Relaxed structures: I41/amd Sn(100) on Pm-3m HfIr3(110)

5 cells of Sn(100) on 4 of HfIr3(110), with [010] along [1-10]; the film is strained by −1.4% and −4.9% in the plane and +2.4% along its normal. The learned potential PET-MAD placed the film on the substrate, for up to three pairs of terminations. DFT then relaxed up to 6 Å on each side of the interface, with the rest of the substrate held and the rest of the film rigid, and the same atoms of each slab alone.

The interface (Hf20Ir60Sn40), relaxed in r2SCAN+rVV10:
120
Lattice="0 5.5522 0 -15.704 0 0 0 0 38.4" pbc="T T F"
Hf -11.778 2.776 7.512
Hf -7.852 2.776 7.512
Hf -3.926 2.776 7.512
Hf 0 2.776 7.512
Ir -11.777 5.548 7.53
Ir -7.851 5.548 7.53
Ir -3.925 5.548 7.53
Ir 0.001 5.548 7.53
Ir -13.74 4.165 8.747
Ir -9.814 4.165 8.747
Ir -5.888 4.165 8.747
Ir -1.962 4.165 8.747
Ir -13.74 1.383 8.75
Ir -9.814 1.383 8.75
Ir -5.888 1.383 8.75
Ir -1.962 1.383 8.75
Hf -11.78 0 10.212
Hf -7.854 0 10.212
Hf -3.929 0 10.212
Hf -0.003 0 10.212
Ir -15.702 2.775 10.157
Ir -11.776 2.775 10.157
Ir -7.85 2.775 10.157
Ir -3.924 2.775 10.157
Ir -13.741 1.394 11.572
Ir -9.815 1.394 11.572
Ir -5.889 1.394 11.572
Ir -1.963 1.394 11.572
Ir -13.741 4.156 11.574
Ir -9.815 4.156 11.574
Ir -5.889 4.156 11.574
Ir -1.963 4.156 11.574
Ir -11.778 0 12.968
Ir -7.852 0 12.968
Ir -3.926 0 12.968
Ir 0 0 12.968
Hf -11.778 2.776 12.968
Hf -7.852 2.776 12.968
Hf -3.926 2.776 12.968
Hf 0 2.776 12.968
Ir -13.741 1.388 14.356
Ir -9.815 1.388 14.356
Ir -5.889 1.388 14.356
Ir -1.963 1.388 14.356
Ir -13.741 4.164 14.356
Ir -9.815 4.164 14.356
Ir -5.889 4.164 14.356
Ir -1.963 4.164 14.356
Hf -7.846 0 15.737
Hf -3.931 0 15.739
Ir -11.774 2.777 15.731
Ir -0.006 2.777 15.733
Hf -11.772 0 15.754
Hf -0.008 0 15.756
Ir -7.85 2.776 15.754
Ir -3.927 2.776 15.756
Ir -13.742 1.387 17.111
Ir -9.81 1.389 17.149
Ir -5.888 1.401 17.139
Ir -13.742 4.166 17.111
Ir -9.81 4.165 17.149
Ir -5.888 4.152 17.139
Ir -1.97 1.388 17.154
Ir -1.97 4.165 17.154
Hf -11.777 2.777 18.434
Hf -0.003 2.777 18.44
Ir -15.684 0.001 18.532
Ir -11.798 0.001 18.528
Ir -7.875 0.001 18.52
Ir -3.904 0.001 18.526
Hf -7.888 2.777 18.508
Hf -3.891 2.777 18.515
Ir -13.74 1.386 19.854
Ir -5.893 1.377 19.866
Ir -13.74 4.168 19.855
Ir -5.893 4.177 19.866
Ir -9.876 1.369 19.971
Ir -1.901 1.368 19.981
Ir -9.877 4.186 19.971
Ir -1.901 4.187 19.981
Sn -7.701 0.002 21.307
Sn -4.086 0.002 21.309
Sn -11.983 2.778 21.449
Sn -15.489 2.777 21.458
Sn -8.82 2.778 21.995
Sn -2.954 2.778 22.01
Sn -13.744 0.002 22.106
Sn -10.814 0.001 22.071
Sn -0.97 0.001 22.09
Sn -5.886 2.777 22.091
Sn -7.533 0.002 24.614
Sn -4.42 0.002 24.609
Sn -15.239 2.777 24.587
Sn -12.1 2.777 24.569
Sn -13.867 0.001 24.946
Sn -10.653 0.001 24.934
Sn -1.354 0.002 24.939
Sn -8.986 2.779 24.922
Sn -2.625 2.779 24.926
Sn -5.791 2.779 24.956
Sn -13.631 0.003 27.869
Sn -10.49 0.003 27.869
Sn -7.35 0.003 27.869
Sn -4.209 0.003 27.869
Sn -1.068 0.003 27.869
Sn -15.446 2.772 27.864
Sn -12.305 2.772 27.864
Sn -9.164 2.772 27.864
Sn -6.024 2.772 27.864
Sn -2.883 2.772 27.864
Sn -13.877 0.008 30.86
Sn -10.736 0.008 30.86
Sn -7.595 0.008 30.86
Sn -4.454 0.008 30.86
Sn -1.313 0.008 30.86
Sn -15.198 2.786 30.853
Sn -12.057 2.786 30.853
Sn -8.916 2.786 30.853
Sn -5.776 2.786 30.853
Sn -2.635 2.786 30.853

The strained slab of I41/amd Sn(100) alone (Sn40), relaxed in r2SCAN+rVV10:
40
Lattice="0 5.5522 0 -15.704 0 0 0 0 22.4" pbc="T T F"
Sn -13.761 0.008 6.779
Sn -10.62 0.008 6.779
Sn -7.479 0.008 6.778
Sn -4.338 0.008 6.779
Sn -1.197 0.008 6.778
Sn -15.309 2.783 6.773
Sn -12.169 2.783 6.77
Sn -9.028 2.783 6.77
Sn -5.887 2.784 6.772
Sn -2.746 2.784 6.768
Sn -13.777 0.007 9.705
Sn -10.636 0.007 9.706
Sn -7.495 0.008 9.704
Sn -4.354 0.008 9.706
Sn -1.213 0.008 9.704
Sn -15.295 2.785 9.7
Sn -12.154 2.785 9.698
Sn -9.013 2.785 9.698
Sn -5.872 2.785 9.7
Sn -2.732 2.785 9.697
Sn -13.626 0.008 12.695
Sn -10.486 0.008 12.695
Sn -7.345 0.008 12.695
Sn -4.204 0.008 12.695
Sn -1.063 0.008 12.695
Sn -15.441 2.778 12.69
Sn -12.3 2.778 12.69
Sn -9.16 2.778 12.69
Sn -6.019 2.778 12.69
Sn -2.878 2.778 12.69
Sn -13.872 0.014 15.686
Sn -10.731 0.014 15.686
Sn -7.59 0.014 15.686
Sn -4.449 0.014 15.686
Sn -1.309 0.014 15.686
Sn -15.193 2.792 15.68
Sn -12.052 2.792 15.68
Sn -8.912 2.792 15.68
Sn -5.771 2.792 15.68
Sn -2.63 2.792 15.68

The interface (Hf20Ir60Sn40), relaxed in r2SCAN+rVV10:
120
Lattice="0 5.5522 0 -15.704 0 0 0 0 38.4" pbc="T T F"
Ir -13.741 1.401 7.424
Ir -9.815 1.401 7.424
Ir -5.889 1.401 7.424
Ir -1.963 1.401 7.424
Ir -13.738 4.157 7.422
Ir -9.812 4.157 7.422
Ir -5.886 4.157 7.422
Ir -1.96 4.157 7.422
Ir -15.701 2.779 8.622
Ir -11.775 2.779 8.622
Ir -7.849 2.779 8.622
Ir -3.923 2.779 8.622
Hf -11.778 0.004 8.681
Hf -7.852 0.004 8.681
Hf -3.926 0.004 8.681
Hf 0 0.004 8.681
Ir -13.74 1.38 10.068
Ir -9.814 1.38 10.068
Ir -5.888 1.38 10.068
Ir -1.962 1.38 10.068
Ir -13.742 4.173 10.069
Ir -9.816 4.173 10.069
Ir -5.89 4.173 10.069
Ir -1.964 4.173 10.069
Ir -15.702 0.001 11.46
Ir -11.776 0.001 11.46
Ir -7.85 0.001 11.46
Ir -3.924 0.001 11.46
Hf -11.78 2.778 11.451
Hf -7.854 2.778 11.451
Hf -3.928 2.778 11.451
Hf -0.002 2.778 11.451
Ir -13.741 1.388 12.842
Ir -9.815 1.388 12.842
Ir -5.889 1.388 12.842
Ir -1.963 1.388 12.842
Ir -13.741 4.164 12.842
Ir -9.815 4.164 12.842
Ir -5.889 4.164 12.842
Ir -1.963 4.164 12.842
Hf -11.778 0 14.23
Hf -7.852 0 14.23
Hf -3.926 0 14.23
Hf 0 0 14.23
Ir -11.778 2.776 14.23
Ir -7.852 2.776 14.23
Ir -3.926 2.776 14.23
Ir 0 2.776 14.23
Ir -13.745 1.394 15.621
Ir -9.81 1.395 15.622
Ir -5.892 1.389 15.62
Ir -1.961 1.389 15.62
Ir -13.743 4.164 15.62
Ir -9.812 4.164 15.62
Ir -5.893 4.158 15.622
Ir -1.959 4.158 15.621
Ir -11.777 0.006 17
Ir -7.851 0.001 16.999
Ir 0 0.001 16.997
Hf -11.778 2.784 16.984
Hf -7.852 2.777 17.013
Hf -3.926 2.769 16.984
Hf 0 2.777 17.012
Ir -3.926 5.547 17
Ir -13.752 1.439 18.423
Ir -9.803 1.44 18.424
Ir -5.89 1.38 18.432
Ir -1.96 1.38 18.429
Ir -5.9 4.113 18.425
Ir -1.951 4.114 18.422
Ir -13.743 4.173 18.429
Ir -9.813 4.174 18.431
Hf -7.852 0.001 19.627
Hf 0 0 19.623
Hf -11.779 0.09 19.614
Hf -3.925 5.464 19.615
Ir -3.924 2.733 19.806
Ir -11.778 2.821 19.806
Ir -7.852 2.777 19.997
Ir 0 2.777 19.996
Sn -5.749 1.607 21.412
Sn -2.099 1.606 21.412
Sn -13.602 3.947 21.413
Sn -9.953 3.949 21.412
Sn -14.712 1.234 22.143
Sn -0.987 4.32 22.145
Sn -8.839 1.239 22.152
Sn -11.776 1.43 22.214
Sn -3.923 4.124 22.215
Sn -6.861 4.316 22.152
Sn -5.41 1.388 24.764
Sn -2.299 1.398 24.775
Sn -13.392 4.159 24.774
Sn -10.281 4.171 24.765
Sn -14.878 1.39 25.022
Sn -8.502 1.395 25.023
Sn -7.189 4.167 25.025
Sn -0.813 4.167 25.024
Sn -11.676 1.412 25.06
Sn -4.016 4.148 25.062
Sn -15.037 1.385 27.975
Sn -11.896 1.385 27.975
Sn -8.755 1.385 27.975
Sn -5.615 1.385 27.975
Sn -2.474 1.385 27.975
Sn -13.222 4.167 27.98
Sn -10.081 4.167 27.98
Sn -6.941 4.167 27.98
Sn -3.8 4.167 27.98
Sn -0.659 4.167 27.98
Sn -14.789 1.399 30.964
Sn -11.648 1.399 30.964
Sn -8.507 1.399 30.964
Sn -5.367 1.399 30.964
Sn -2.226 1.399 30.964
Sn -13.468 4.173 30.971
Sn -10.327 4.173 30.971
Sn -7.186 4.173 30.971
Sn -4.045 4.173 30.971
Sn -0.904 4.173 30.971
